Relaxed structures from a DFT study of the aqueous oxidation of the Ge-H bond of GeH(SiH3)(OH)-H (a cluster model of SiGe) by H2O2; 3 further explicit waters, one-step oxidation

They can include metastable forms and fragments. Learned potentials proposed many of the starting structures.

The reactants' complex (1 Ge, 14 H, 6 O and 1 Si atoms, singlet), relaxed in B3LYP-D4 in a continuum of water:
22
pbc="F F F"
O 0.78 0.154 -0.091
Ge 1.712 1.731 0.099
Si 0.172 3.516 -0.321
H 2.213 1.642 1.549
O -2.249 -0.944 0.05
O -1.68 -0.053 1.032
O 1.421 -2.329 0.792
O -0.82 -0.285 -2.257
O -1.148 -3.245 0.809
H 0.387 0.039 -0.992
H 2.893 1.667 -0.891
H -0.931 3.46 0.671
H -0.389 3.37 -1.688
H 0.869 4.823 -0.211
H -1.905 -1.841 0.342
H -0.754 0.084 0.69
H 1.264 -1.394 0.499
H 1.828 -2.255 1.668
H -0.63 -1.079 -2.778
H -1.44 -0.583 -1.552
H -0.195 -2.972 0.871
H -1.398 -3.504 1.709

The products' complex (1 Ge, 14 H, 6 O and 1 Si atoms, singlet), relaxed in B3LYP-D4 in a continuum of water:
22
pbc="F F F"
O 1.279 0.335 0.861
Ge -0.301 -0.448 1.312
Si -0.175 -2.834 1.155
H -1.665 1.031 0.061
O -1.509 0.051 0.045
O -0.546 -0.609 -2.417
O 2.043 -0.751 -1.536
O 0.948 3.023 0.562
O -1.728 2.777 0.044
H 1.637 -0.056 0.022
H -0.666 0.238 2.638
H -1.457 -3.42 1.616
H 0.937 -3.316 2.01
H 0.073 -3.204 -0.259
H -0.968 -0.381 -1.549
H -0.945 -1.452 -2.679
H 2.305 -1.679 -1.437
H 1.13 -0.78 -1.922
H 1.454 3.321 -0.21
H 1.144 2.054 0.644
H -2.215 3.139 0.8
H -0.774 2.961 0.238
